Relaxed structures from a DFT study of Ti at the coincidence interface of Cu(111) with O-terminated α-Al2O3(0001)

They can include metastable forms and reference structures, such as a clean host or a free molecule. Learned potentials proposed many of the starting structures, and made any amorphous part.

A slab (Al32Cu89O60Ti, net moment 1.1 μB), relaxed in r2SCAN with the first 33 atoms held:
182
Lattice="8.8491 2.1896 0 -6.3208 6.5688 0 0 0 36.83" pbc="T T F"
Al 1.896 1.819 15.084
Al 6.302 2.927 15.069
Al -1.266 5.081 15.069
Al 3.181 6.208 15.069
Al -0.605 2.545 15.293
Al 3.775 3.622 15.293
Al -3.803 5.859 15.293
Al 0.632 6.928 15.314
O 2.903 0.744 16.211
O 0.462 1.484 16.211
O 2.323 3.228 16.211
O 4.885 2.6 16.274
O -0.275 4.017 16.274
O 6.787 4.305 16.273
O -2.702 4.812 16.273
O 4.131 5.099 16.273
O 3.607 7.599 16.274
O 7.2 1.836 16.356
O 1.787 5.976 16.356
O -0.77 6.404 16.356
Cu 5.689 5.469 17.374
Cu 0.541 5.309 17.663
Cu 2.08 7.659 17.663
Cu -0.724 7.817 17.663
Cu 7.022 3.241 17.867
Cu 3.093 5.428 17.867
Cu -1.898 5.547 17.867
Cu 0.682 1.07 17.967
Cu 3.152 1.141 17.967
Cu -0.692 3.242 17.968
Cu 1.855 3.245 17.967
Cu 4.423 3.349 17.968
Cu -4.363 5.435 17.968
O -3.734 4.316 6.509
O 4.147 5.719 7.128
O -0.13 6 7.248
O -0.786 3.372 7.271
O 0.675 1.38 7.351
O 3.118 3.189 7.37
O 1.284 5.567 7.414
O -4.469 6.933 7.357
O 0.824 8.277 7.447
O -1.951 2.454 7.48
O 4.545 2.61 7.471
O -2.951 5.08 7.491
Al 6.329 3.037 8.137
Al -1.272 4.922 8.248
Al 2.827 6.117 8.238
Al 2.046 1.94 8.292
Al 0.49 7.043 8.685
Al -0.565 2.432 8.817
Al -3.874 5.891 8.849
Al 3.879 3.591 8.96
O 0.989 2.909 9.517
O -2.223 6.16 9.513
O 2.163 7.232 9.508
O 5.417 4.006 9.584
O 2.778 4.837 9.556
O 4.499 6.568 9.645
O 5.853 1.597 9.669
O 3.261 2.117 9.692
O 7.696 3.217 9.651
O -1.608 3.738 9.664
O 0.093 5.466 9.653
O 1.494 0.49 9.773
Al -3.138 3.328 10.532
Al 1.253 4.403 10.528
Al -1.889 7.625 10.579
Al 2.51 8.734 10.557
Al 6.322 2.91 10.944
Al -1.233 5.104 10.944
Al 3.187 6.213 10.945
Al 1.891 1.798 11.014
O -2.186 2.271 11.833
O 4.815 2.453 11.842
O 2.251 3.376 11.803
O -0.086 4.032 11.836
O -2.764 4.653 11.818
O 4.327 5.121 11.806
O 1.669 5.742 11.809
O 1.155 8.399 11.837
O 0.366 1.36 11.85
O -0.918 6.633 11.856
O -3.247 7.305 11.861
O 3.487 7.732 11.851
Al -0.64 2.555 12.737
Al 3.795 3.646 12.732
Al -3.796 5.828 12.739
Al 0.637 6.923 12.738
Al 8.843 2.192 13.209
Al 1.269 4.367 13.194
Al 5.692 5.463 13.182
Al -1.899 7.655 13.216
O 3.371 2.294 14.022
O 0.75 2.865 14.023
O -1.606 3.583 14.046
O -4.197 4.47 14.042
O 2.825 4.699 14.037
O -4.758 6.869 14.025
O -1.065 1.185 14.052
O 5.17 3.974 14.05
O 0.236 5.565 14.07
O -2.396 6.143 14.057
O 2.011 7.26 14.078
O -0.345 7.956 14.079
Cu 0.632 6.928 19.704
Cu -1.929 2.524 19.896
Cu 5.694 2.532 19.9
Cu 8.22 2.515 19.904
Cu -3.123 4.723 19.897
Cu -0.621 4.752 19.899
Cu 1.865 4.752 19.904
Cu 4.419 4.778 19.897
Cu -1.869 6.947 19.904
Cu 3.142 6.931 19.9
Cu 0.617 2.537 19.978
Cu 3.158 2.567 19.978
Cu -4.408 6.922 19.978
Cu 6.944 1.795 21.935
Cu -0.614 6.196 21.936
Cu 1.883 6.209 21.936
Cu -0.646 1.797 21.988
Cu 1.894 1.814 22.024
Cu 4.424 1.815 21.99
Cu -1.891 3.993 21.961
Cu 0.63 4.004 21.99
Cu 3.15 4.023 21.989
Cu 5.674 4.003 21.961
Cu -5.691 6.193 21.99
Cu -3.141 6.192 21.989
Cu 4.428 6.206 21.962
Cu -0.637 3.265 24.044
Cu 4.414 3.271 24.044
Cu 6.945 3.263 24.024
Cu -4.427 5.463 24.044
Cu -1.895 5.461 24.023
Cu 0.625 5.463 24.022
Cu 3.151 5.464 24.024
Cu 5.683 5.459 24.03
Cu -0.634 7.648 24.022
Cu 1.888 7.645 24.022
Cu 0.629 1.079 24.064
Cu 3.154 1.083 24.063
Cu 1.889 3.267 24.063
Cu -1.905 2.533 26.094
Cu 0.628 2.517 26.148
Cu 3.131 2.543 26.148
Cu 8.226 2.51 26.083
Cu 5.705 2.551 26.09
Cu -3.164 4.73 26.093
Cu -0.665 4.741 26.089
Cu 1.857 4.726 26.083
Cu 4.412 4.731 26.093
Cu -4.418 6.932 26.148
Cu -1.889 6.944 26.084
Cu 0.623 6.916 26.091
Cu 3.151 6.889 26.089
Cu -0.691 1.685 28.127
Cu 4.462 1.913 28.129
Cu 0.501 3.981 28.129
Cu 3.07 4.095 28.128
Cu -5.629 6.086 28.129
Cu -3.045 6.202 28.127
Cu 6.995 1.775 28.167
Cu -1.901 3.928 28.166
Cu 5.618 4.02 28.166
Cu -0.645 6.246 28.168
Cu 1.832 6.151 28.167
Cu 4.467 6.221 28.165
Ti 1.884 1.805 28.662
Cu -0.08 0.23 30.242
Cu -0.485 2.73 30.238
Cu 6.329 2.915 30.206
Cu 3.874 3.392 30.236
Cu 1.505 4.291 30.241
Cu -1.294 5.095 30.206
Cu 5.678 5.452 30.202
Cu -4.052 5.857 30.236
Cu 3.152 6.163 30.204
Cu 0.62 6.916 30.207
Cu -2.09 7.456 30.241
Cu 1.886 1.803 31.024

A slab (Al32Cu90O60), relaxed in r2SCAN with the first 33 atoms held:
182
Lattice="8.8491 2.1896 0 -6.3208 6.5688 0 0 0 36.83" pbc="T T F"
Al 1.896 1.819 15.084
Al 6.302 2.927 15.069
Al -1.266 5.081 15.069
Al 3.181 6.208 15.069
Al -0.605 2.545 15.293
Al 3.775 3.622 15.293
Al -3.803 5.859 15.293
Al 0.632 6.928 15.314
O 2.903 0.744 16.211
O 0.462 1.484 16.211
O 2.323 3.228 16.211
O 4.885 2.6 16.274
O -0.275 4.017 16.274
O 6.787 4.305 16.273
O -2.702 4.812 16.273
O 4.131 5.099 16.273
O 3.607 7.599 16.274
O 7.2 1.836 16.356
O 1.787 5.976 16.356
O -0.77 6.404 16.356
Cu 5.689 5.469 17.374
Cu 0.541 5.309 17.663
Cu 2.08 7.659 17.663
Cu -0.724 7.817 17.663
Cu 7.022 3.241 17.867
Cu 3.093 5.428 17.867
Cu -1.898 5.547 17.867
Cu 0.682 1.07 17.967
Cu 3.152 1.141 17.967
Cu -0.692 3.242 17.968
Cu 1.855 3.245 17.967
Cu 4.423 3.349 17.968
Cu -4.363 5.435 17.968
O -3.719 4.333 6.499
O 4.138 5.762 7.093
O -0.113 5.979 7.246
O 0.677 1.385 7.349
O -0.789 3.369 7.272
O 3.117 3.21 7.376
O 1.298 5.551 7.426
O -4.464 6.941 7.358
O 0.824 8.275 7.449
O -1.96 2.461 7.488
O 4.543 2.614 7.468
O -2.944 5.09 7.49
Al 6.335 3.03 8.122
Al 2.838 6.122 8.247
Al 2.048 1.953 8.284
Al -1.262 4.922 8.252
Al 0.493 7.05 8.675
Al -0.567 2.43 8.819
Al -3.873 5.898 8.85
Al 3.883 3.585 8.968
O 0.989 2.91 9.517
O -2.223 6.158 9.515
O 2.163 7.228 9.519
O 5.42 4.006 9.584
O 2.784 4.835 9.562
O 4.498 6.565 9.632
O 5.854 1.594 9.675
O 3.26 2.112 9.691
O 7.698 3.22 9.66
O -1.606 3.739 9.666
O 0.093 5.467 9.655
O 1.492 0.487 9.777
Al -3.138 3.327 10.53
Al 1.254 4.404 10.527
Al -1.888 7.624 10.58
Al 2.509 8.733 10.559
Al 6.323 2.909 10.941
Al -1.232 5.105 10.945
Al 3.185 6.213 10.945
Al 1.89 1.796 11.012
O 4.815 2.453 11.843
O 2.251 3.375 11.804
O -0.086 4.031 11.837
O 6.662 4.461 11.835
O -2.766 4.653 11.817
O 4.327 5.122 11.806
O 1.668 5.741 11.812
O 1.156 8.4 11.842
O 0.368 1.359 11.855
O -0.919 6.632 11.86
O -3.247 7.306 11.862
O 3.488 7.73 11.853
Al -0.641 2.555 12.737
Al 3.795 3.647 12.731
Al -3.796 5.828 12.739
Al 0.637 6.923 12.738
Al 8.843 2.192 13.208
Al 1.269 4.367 13.193
Al 5.692 5.463 13.181
Al -1.899 7.656 13.215
O 3.371 2.294 14.024
O 0.75 2.866 14.025
O -1.606 3.583 14.047
O -4.197 4.47 14.044
O 2.824 4.699 14.038
O -4.758 6.869 14.027
O -1.065 1.185 14.055
O 5.17 3.974 14.052
O 0.236 5.565 14.072
O -2.396 6.144 14.059
O 2.011 7.26 14.08
O -0.345 7.955 14.082
Cu 0.631 6.926 19.707
Cu -1.931 2.523 19.895
Cu 5.695 2.529 19.9
Cu 8.219 2.512 19.904
Cu -3.123 4.721 19.897
Cu -0.622 4.752 19.899
Cu 1.865 4.751 19.903
Cu 4.419 4.778 19.895
Cu -1.87 6.945 19.906
Cu 3.142 6.928 19.9
Cu 0.617 2.536 19.975
Cu 3.157 2.565 19.976
Cu -4.409 6.919 19.977
Cu 6.942 1.79 21.94
Cu -0.62 6.193 21.942
Cu 1.881 6.203 21.94
Cu -0.649 1.792 21.983
Cu 1.892 1.809 22.016
Cu 4.422 1.81 21.988
Cu -1.89 3.99 21.963
Cu 0.628 4.003 21.984
Cu 3.151 4.022 21.983
Cu 5.674 3.999 21.96
Cu -5.693 6.183 21.989
Cu -3.144 6.184 21.991
Cu 4.429 6.201 21.965
Cu 0.622 1.064 24.047
Cu -0.636 3.26 24.036
Cu 1.89 3.27 24.041
Cu 4.418 3.275 24.034
Cu 6.942 3.256 24.027
Cu -1.899 5.456 24.038
Cu 0.62 5.459 24.023
Cu 3.151 5.465 24.028
Cu 5.69 5.457 24.037
Cu -0.645 7.644 24.03
Cu 1.88 7.637 24.031
Cu 3.152 1.076 24.053
Cu -4.43 5.449 24.05
Cu -1.886 2.515 26.104
Cu 0.634 2.503 26.087
Cu 5.688 2.541 26.095
Cu 8.209 2.503 26.098
Cu 3.167 2.554 26.089
Cu -3.168 4.718 26.121
Cu -0.66 4.713 26.094
Cu 1.863 4.726 26.078
Cu 4.424 4.739 26.094
Cu -4.426 6.895 26.112
Cu -1.913 6.927 26.114
Cu 0.594 6.909 26.091
Cu 3.133 6.898 26.11
Cu 1.995 1.807 28.125
Cu 0.569 3.902 28.106
Cu 3.104 4.09 28.114
Cu -0.58 1.701 28.164
Cu 6.929 1.784 28.177
Cu 4.451 1.88 28.173
Cu -1.932 3.908 28.181
Cu 5.675 4.012 28.159
Cu -0.695 6.134 28.161
Cu -5.663 6.162 28.169
Cu -3.124 6.17 28.189
Cu 1.771 6.176 28.156
Cu 4.371 6.22 28.184
Cu 8.3 2.207 30.218
Cu 5.796 2.73 30.216
Cu -1.712 5.13 30.231
Cu 5.306 5.336 30.224
Cu -4.343 5.686 30.226
Cu 2.861 5.961 30.238
Cu 0.306 6.863 30.218
Cu -2.532 7.487 30.244
Cu 1.255 1.758 30.334
Cu -1.103 2.656 30.259
Cu 3.325 3.368 30.32
Cu 0.894 4.383 30.362

A slab (Al32Cu89O60Ti, net moment 1 μB), relaxed in r2SCAN with the first 33 atoms held:
182
Lattice="8.8491 2.1896 0 -6.3208 6.5688 0 0 0 36.83" pbc="T T F"
Al 1.896 1.819 15.084
Al 6.302 2.927 15.069
Al -1.266 5.081 15.069
Al 3.181 6.208 15.069
Al -0.605 2.545 15.293
Al 3.775 3.622 15.293
Al -3.803 5.859 15.293
Al 0.632 6.928 15.314
O 2.903 0.744 16.211
O 0.462 1.484 16.211
O 2.323 3.228 16.211
O 4.885 2.6 16.274
O -0.275 4.017 16.274
O 6.787 4.305 16.273
O -2.702 4.812 16.273
O 4.131 5.099 16.273
O 3.607 7.599 16.274
O 7.2 1.836 16.356
O 1.787 5.976 16.356
O -0.77 6.404 16.356
Cu 5.689 5.469 17.374
Cu 0.541 5.309 17.663
Cu 2.08 7.659 17.663
Cu -0.724 7.817 17.663
Cu 7.022 3.241 17.867
Cu 3.093 5.428 17.867
Cu -1.898 5.547 17.867
Cu 0.682 1.07 17.967
Cu 3.152 1.141 17.967
Cu -0.692 3.242 17.968
Cu 1.855 3.245 17.967
Cu 4.423 3.349 17.968
Cu -4.363 5.435 17.968
O 5.871 2.626 6.294
Ti 4.126 2.858 6.255
O -3.945 5.349 6.437
O 4.11 6.43 6.752
O 3.013 1.65 6.892
Al 7.511 2.974 7.036
O -0.944 3.624 7.235
O -0.155 6.138 7.317
O 0.264 1.488 7.413
O -1.984 2.542 7.364
O 3.713 4.108 7.376
O 1.186 5.425 7.412
O 1.566 7.9 7.389
O -3.04 5.593 7.559
Al 2.623 6.538 7.747
Al 1.794 1.747 8.22
Al -1.279 5.056 8.302
Al -0.699 2.503 8.794
Al 0.535 7.053 8.811
Al 3.851 3.751 9.092
Al -3.761 5.725 9.173
O 1.492 0.443 9.539
O 3.241 2.139 9.541
O 0.932 2.867 9.511
O 5.841 1.562 9.644
O 2.202 7.182 9.571
O 7.738 3.227 9.652
O -1.666 3.783 9.664
O 5.373 3.998 9.741
O 2.694 4.839 9.696
O 0.077 5.465 9.686
O -2.177 6.155 9.664
O 4.543 6.444 9.726
Al 1.225 4.386 10.533
Al 2.499 8.724 10.528
Al 4.431 1.126 10.574
Al -3.128 3.268 10.627
Al 6.334 2.918 10.819
Al 1.884 1.844 10.938
Al 3.146 6.157 10.906
Al -1.236 5.121 11.001
O 0.401 1.346 11.812
O 4.813 2.449 11.843
O 2.24 3.356 11.826
O -3.283 7.31 11.79
O 3.504 7.732 11.806
O 1.153 8.407 11.832
O -0.098 4.018 11.85
O 6.675 4.441 11.875
O -2.752 4.649 11.875
O 4.312 5.147 11.908
O 1.643 5.732 11.87
O -0.93 6.649 11.902
Al -0.628 2.531 12.73
Al 3.794 3.643 12.729
Al -3.804 5.836 12.732
Al 0.636 6.939 12.739
Al 1.268 4.377 13.195
Al 5.687 5.459 13.21
Al -1.889 7.663 13.203
Al 2.523 8.752 13.175
O 3.373 2.285 14.031
O 0.751 2.865 14.033
O -4.763 6.87 14.022
O -1.049 1.176 14.061
O -1.607 3.578 14.076
O 5.17 3.969 14.083
O -4.196 4.478 14.074
O 2.815 4.689 14.073
O 0.232 5.564 14.099
O -2.402 6.159 14.066
O 2.015 7.267 14.088
O -0.345 7.96 14.1
Cu 0.634 6.928 19.71
Cu -1.929 2.522 19.895
Cu 5.697 2.529 19.902
Cu 8.221 2.515 19.909
Cu -3.122 4.723 19.895
Cu -0.618 4.754 19.899
Cu 1.868 4.755 19.908
Cu 4.421 4.78 19.895
Cu -1.867 6.946 19.905
Cu 3.143 6.931 19.904
Cu 0.618 2.538 19.977
Cu 3.159 2.567 19.975
Cu -4.409 6.921 19.98
Cu 6.948 1.794 21.949
Cu -0.612 6.194 21.945
Cu -0.648 1.797 21.988
Cu 1.893 1.817 22.015
Cu 4.426 1.809 21.985
Cu -1.886 3.991 21.952
Cu 0.632 4.01 21.989
Cu 3.157 4.028 21.983
Cu 5.676 4 21.958
Cu -5.693 6.191 21.998
Cu -3.14 6.187 21.986
Cu 1.885 6.211 21.951
Cu 4.432 6.207 21.962
Cu 3.15 1.081 24.041
Cu -0.634 3.274 24.031
Cu 1.902 3.285 24.043
Cu 4.421 3.264 24.028
Cu 6.941 3.259 24.035
Cu -4.428 5.465 24.046
Cu -1.893 5.453 24.021
Cu 0.637 5.469 24.038
Cu 3.162 5.476 24.033
Cu 5.692 5.457 24.02
Cu -0.635 7.639 24.034
Cu 0.621 1.085 24.056
Cu 1.889 7.653 24.062
Cu 3.156 2.536 26.096
Cu 5.685 2.514 26.102
Cu -1.88 2.552 26.085
Cu 0.644 2.574 26.085
Cu 8.211 2.552 26.132
Cu -3.157 4.696 26.085
Cu -0.66 4.735 26.089
Cu 1.909 4.743 26.106
Cu 4.442 4.695 26.07
Cu -4.449 6.921 26.111
Cu -1.938 6.907 26.077
Cu 0.613 6.911 26.129
Cu 3.167 6.91 26.128
Cu -0.546 1.934 28.128
Cu 5.835 3.965 28.111
Cu 0.572 4.142 28.12
Cu 4.48 6.033 28.12
Cu -3.27 6.057 28.116
Cu -0.799 6.201 28.126
Cu 1.888 1.841 28.167
Cu 4.379 1.781 28.163
Cu 6.977 1.816 28.185
Cu 3.188 3.969 28.162
Cu -5.704 6.146 28.187
Cu 1.861 6.205 28.185
Cu -1.907 3.993 29.153
Cu 1.248 0.716 30.238
Cu 5.671 1.792 30.235
Cu 3.149 2.53 30.222
Cu 0.622 3.086 30.184
Cu 7.409 3.528 30.181
Cu 4.892 4.44 30.176
Cu -4.44 4.91 30.176
Cu 2.524 5.079 30.232
Cu 0.153 5.721 30.182
Cu -2.389 6.633 30.182
Cu 1.884 7.64 30.236

A slab (Al32Cu90O60), relaxed in r2SCAN with the first 33 atoms held:
182
Lattice="8.8491 2.1896 0 -6.3208 6.5688 0 0 0 36.83" pbc="T T F"
Al 1.896 1.819 15.084
Al 6.302 2.927 15.069
Al -1.266 5.081 15.069
Al 3.181 6.208 15.069
Al -0.605 2.545 15.293
Al 3.775 3.622 15.293
Al -3.803 5.859 15.293
Al 0.632 6.928 15.314
O 2.903 0.744 16.211
O 0.462 1.484 16.211
O 2.323 3.228 16.211
O 4.885 2.6 16.274
O -0.275 4.017 16.274
O 6.787 4.305 16.273
O -2.702 4.812 16.273
O 4.131 5.099 16.273
O 3.607 7.599 16.274
O 7.2 1.836 16.356
O 1.787 5.976 16.356
O -0.77 6.404 16.356
Cu 5.689 5.469 17.374
Cu 0.541 5.309 17.663
Cu 2.08 7.659 17.663
Cu -0.724 7.817 17.663
Cu 7.022 3.241 17.867
Cu 3.093 5.428 17.867
Cu -1.898 5.547 17.867
Cu 0.682 1.07 17.967
Cu 3.152 1.141 17.967
Cu -0.692 3.242 17.968
Cu 1.855 3.245 17.967
Cu 4.423 3.349 17.968
Cu -4.363 5.435 17.968
O 6.788 3.788 6.316
O -4.051 4.734 6.517
O 2.754 2.483 6.98
Al 8.032 2.7 6.951
O 4.117 5.901 7.139
O 4.004 3.118 7.191
O -0.995 3.615 7.199
O -2.123 2.572 7.343
O -0.272 6.217 7.342
O 0.967 5.34 7.419
O 1.738 7.66 7.351
O 0.383 1.551 7.476
O -3.157 5.484 7.52
Al 2.563 6.144 7.991
Al -1.365 5.075 8.265
Al 1.835 1.883 8.373
Al -0.703 2.502 8.789
Al 0.489 7.048 8.823
Al 3.969 3.586 8.899
Al -3.815 5.728 9.142
O 2.709 4.777 9.313
O 1.473 0.455 9.572
O 5.799 1.581 9.622
O 3.223 2.123 9.608
O 0.884 2.876 9.58
O 7.729 3.192 9.587
O -1.701 3.775 9.615
O -2.217 6.159 9.628
O 2.141 7.134 9.639
O 5.366 4.021 9.709
O 0.055 5.465 9.693
O 4.508 6.473 9.778
Al 1.264 4.404 10.478
Al 2.48 8.727 10.54
Al 4.42 1.105 10.595
Al -3.149 3.273 10.622
Al 6.316 2.923 10.804
Al 1.878 1.837 10.999
Al -1.234 5.106 10.992
Al 3.168 6.206 10.958
O 0.379 1.348 11.816
O 4.815 2.448 11.835
O 2.267 3.393 11.77
O -0.087 4.019 11.836
O 6.673 4.445 11.844
O -5.352 5.564 11.83
O 1.659 5.722 11.813
O -3.282 7.305 11.814
O 1.139 8.411 11.816
O -2.753 4.646 11.864
O 4.301 5.138 11.883
O -0.931 6.644 11.883
Al -0.639 2.543 12.73
Al 3.801 3.639 12.732
Al -3.798 5.833 12.749
Al 0.637 6.936 12.73
Al 8.84 2.191 13.192
Al 1.266 4.372 13.184
Al 5.689 5.459 13.212
Al -1.886 7.662 13.215
O -1.058 1.183 14.049
O 3.368 2.29 14.013
O 0.754 2.861 14.012
O 2.816 4.691 14.048
O -4.762 6.871 14.02
O -1.603 3.58 14.058
O 5.17 3.967 14.064
O -4.198 4.477 14.058
O 0.234 5.567 14.071
O -2.4 6.154 14.057
O 2.013 7.259 14.066
O -0.34 7.959 14.087
Cu 0.632 6.926 19.709
Cu -1.931 2.522 19.892
Cu 5.695 2.528 19.899
Cu 8.218 2.514 19.905
Cu -3.122 4.721 19.892
Cu -0.619 4.752 19.9
Cu 1.867 4.752 19.906
Cu 4.418 4.778 19.893
Cu -1.868 6.944 19.906
Cu 3.141 6.93 19.899
Cu 0.618 2.537 19.978
Cu 3.158 2.564 19.978
Cu -4.409 6.92 19.977
Cu 6.941 1.792 21.945
Cu -0.613 6.191 21.947
Cu 1.883 6.209 21.946
Cu -0.651 1.795 21.984
Cu 1.894 1.811 22.02
Cu 4.425 1.805 21.99
Cu -1.888 3.989 21.955
Cu 0.633 4.006 21.99
Cu 3.153 4.023 21.985
Cu 5.671 3.997 21.954
Cu -5.696 6.191 21.988
Cu -3.14 6.183 21.985
Cu 4.428 6.204 21.954
Cu -0.632 3.27 24.033
Cu 4.416 3.26 24.033
Cu 6.933 3.263 24.028
Cu -1.89 5.449 24.028
Cu -4.436 5.461 24.031
Cu 0.639 5.463 24.042
Cu 3.155 5.47 24.026
Cu 5.682 5.457 24.014
Cu -0.64 7.633 24.043
Cu 1.877 7.655 24.04
Cu 0.615 1.082 24.052
Cu 3.155 1.065 24.052
Cu 1.899 3.272 24.053
Cu 0.636 2.548 26.106
Cu 3.159 2.506 26.105
Cu 5.686 2.516 26.101
Cu -1.89 2.555 26.073
Cu 8.196 2.555 26.114
Cu -3.192 4.726 26.07
Cu -0.626 4.738 26.101
Cu 1.912 4.715 26.113
Cu 4.425 4.699 26.07
Cu -4.461 6.912 26.102
Cu -1.919 6.892 26.116
Cu 0.623 6.911 26.127
Cu 3.129 6.913 26.093
Cu 5.784 4 28.107
Cu -1.958 4.089 28.109
Cu 4.358 6.094 28.095
Cu 1.878 1.789 28.183
Cu 4.457 1.783 28.17
Cu 6.991 1.801 28.189
Cu -0.606 1.891 28.172
Cu 3.218 3.894 28.165
Cu 0.621 4.019 28.17
Cu -5.75 6.143 28.166
Cu 1.862 6.107 28.187
Cu -3.284 6.173 28.163
Cu -0.683 6.22 28.191
Cu 3.262 2.215 30.222
Cu 0.759 2.738 30.223
Cu 7.601 3.121 30.246
Cu 0.266 5.351 30.232
Cu -2.181 5.988 30.245
Cu -4.738 6.872 30.221
Cu 2.094 7.331 30.234
Cu -0.536 7.893 30.231
Cu -1.698 3.39 30.318
Cu 5.071 3.961 30.325
Cu -4.133 4.397 30.345
Cu 2.71 4.859 30.256

A slab (Al32Cu89O60Ti, net moment 2.4 μB), relaxed in r2SCAN with the first 33 atoms held:
182
Lattice="8.8491 2.1896 0 -6.3208 6.5688 0 0 0 36.83" pbc="T T F"
Al 1.896 1.819 15.084
Al 6.302 2.927 15.069
Al -1.266 5.081 15.069
Al 3.181 6.208 15.069
Al -0.605 2.545 15.293
Al 3.775 3.622 15.293
Al -3.803 5.859 15.293
Al 0.632 6.928 15.314
O 2.903 0.744 16.211
O 0.462 1.484 16.211
O 2.323 3.228 16.211
O 4.885 2.6 16.274
O -0.275 4.017 16.274
O 6.787 4.305 16.273
O -2.702 4.812 16.273
O 4.131 5.099 16.273
O 3.607 7.599 16.274
O 7.2 1.836 16.356
O 1.787 5.976 16.356
O -0.77 6.404 16.356
Cu 5.689 5.469 17.374
Cu 0.541 5.309 17.663
Cu 2.08 7.659 17.663
Cu -0.724 7.817 17.663
Cu 7.022 3.241 17.867
Cu 3.093 5.428 17.867
Cu -1.898 5.547 17.867
Cu 0.682 1.07 17.967
Cu 3.152 1.141 17.967
Cu -0.692 3.242 17.968
Cu 1.855 3.245 17.967
Cu 4.423 3.349 17.968
Cu -4.363 5.435 17.968
O -3.735 4.315 6.508
O 4.147 5.718 7.129
O -0.132 6.001 7.247
O 0.676 1.38 7.349
O -0.786 3.372 7.271
O 3.118 3.188 7.37
O 1.282 5.569 7.413
O -4.47 6.931 7.356
O 0.825 8.277 7.447
O -1.952 2.455 7.481
O 4.545 2.61 7.471
O -2.951 5.081 7.491
Al 6.329 3.037 8.137
Al -1.273 4.922 8.247
Al 2.825 6.116 8.237
Al 2.046 1.939 8.291
Al 0.49 7.043 8.684
Al -0.566 2.433 8.816
Al -3.874 5.89 8.849
Al 3.879 3.592 8.959
O 0.989 2.909 9.516
O -2.223 6.16 9.513
O 2.163 7.232 9.508
O 5.417 4.006 9.584
O 2.778 4.837 9.556
O 4.5 6.568 9.645
O 5.853 1.597 9.669
O 3.261 2.117 9.691
O 7.696 3.217 9.65
O -1.608 3.738 9.664
O 0.093 5.465 9.652
O 1.495 0.49 9.773
Al -3.138 3.328 10.532
Al 1.253 4.403 10.528
Al -1.889 7.625 10.579
Al 2.51 8.734 10.557
Al 6.322 2.91 10.944
Al -1.233 5.105 10.944
Al 3.187 6.213 10.945
Al 1.891 1.798 11.013
O -2.186 2.271 11.833
O 4.815 2.453 11.842
O 2.251 3.376 11.803
O -0.086 4.032 11.835
O -2.764 4.653 11.818
O 4.327 5.121 11.806
O 1.669 5.742 11.808
O 1.155 8.399 11.837
O 0.367 1.36 11.85
O -0.918 6.633 11.856
O -3.247 7.305 11.861
O 3.487 7.732 11.85
Al -0.64 2.555 12.737
Al 3.795 3.646 12.732
Al -3.796 5.828 12.739
Al 0.637 6.923 12.738
Al 8.843 2.192 13.208
Al 1.269 4.367 13.194
Al 5.692 5.463 13.183
Al -1.899 7.655 13.216
O 3.371 2.294 14.022
O 0.75 2.865 14.023
O -1.605 3.583 14.046
O -4.197 4.47 14.042
O 2.825 4.699 14.036
O -4.758 6.869 14.024
O -1.065 1.185 14.052
O 5.17 3.974 14.05
O 0.236 5.565 14.069
O -2.396 6.143 14.057
O 2.011 7.26 14.078
O -0.344 7.956 14.079
Cu 0.629 6.927 19.709
Cu -1.93 2.524 19.89
Cu 5.693 2.529 19.895
Cu 8.219 2.515 19.905
Cu -3.122 4.725 19.896
Cu -0.619 4.751 19.901
Cu 1.866 4.756 19.905
Cu 4.418 4.783 19.89
Cu -1.871 6.944 19.907
Cu 3.139 6.934 19.901
Cu 0.62 2.539 19.979
Cu 3.156 2.568 19.977
Cu -4.409 6.922 19.983
Cu 6.937 1.794 21.936
Cu 5.67 4.002 21.944
Cu -0.62 6.187 21.948
Cu 1.873 6.217 21.945
Cu -0.646 1.799 21.98
Cu 1.897 1.818 22.03
Cu 4.421 1.808 21.983
Cu -1.887 3.988 21.957
Cu 0.638 4.011 21.994
Cu 3.15 4.032 21.983
Cu -5.699 6.196 21.998
Cu -3.142 6.184 21.998
Cu 4.423 6.212 21.954
Cu -0.615 3.272 24.029
Cu 4.411 3.265 24.012
Cu 6.939 3.265 24.002
Cu -1.898 5.435 24.047
Cu -4.443 5.462 24.049
Cu 3.127 5.492 24.016
Cu 5.673 5.463 24
Cu -0.646 7.616 24.02
Cu 1.866 7.663 24.049
Cu 0.626 1.088 24.062
Cu 3.161 1.064 24.063
Cu 1.907 3.281 24.071
Cu 0.626 5.462 24.06
Cu 5.692 2.492 26.015
Cu -1.886 2.572 26.014
Cu 4.362 4.736 26.009
Cu 3.179 2.507 26.12
Cu 0.651 2.554 26.137
Cu 8.211 2.578 26.113
Cu -3.212 4.716 26.107
Cu -0.646 4.721 26.142
Cu 1.888 4.728 26.145
Cu -4.438 6.916 26.124
Cu -1.909 6.874 26.13
Cu 0.617 6.92 26.142
Cu 3.114 6.941 26.125
Cu 5.663 3.994 27.878
Cu 1.9 1.777 28.203
Cu 4.553 1.761 28.166
Cu -0.694 1.948 28.165
Cu 7.034 1.9 28.187
Cu 3.173 3.856 28.19
Cu -2.05 4.032 28.184
Cu 0.598 4.016 28.217
Cu 4.298 6.079 28.159
Cu -5.698 6.215 28.2
Cu -3.21 6.174 28.2
Cu -0.618 6.181 28.216
Cu 1.863 6.156 28.216
Ti 5.68 3.985 30.244
Cu -0.598 0.929 30.288
Cu 3.633 2.197 30.291
Cu 1.273 2.904 30.285
Cu -1.109 3.568 30.293
Cu -3.709 4.462 30.286
Cu 3.116 4.897 30.298
Cu 0.619 5.447 30.273
Cu -1.916 6.154 30.282
Cu -4.437 6.91 30.264
Cu 2.5 7.289 30.281
Cu -0.149 7.881 30.295
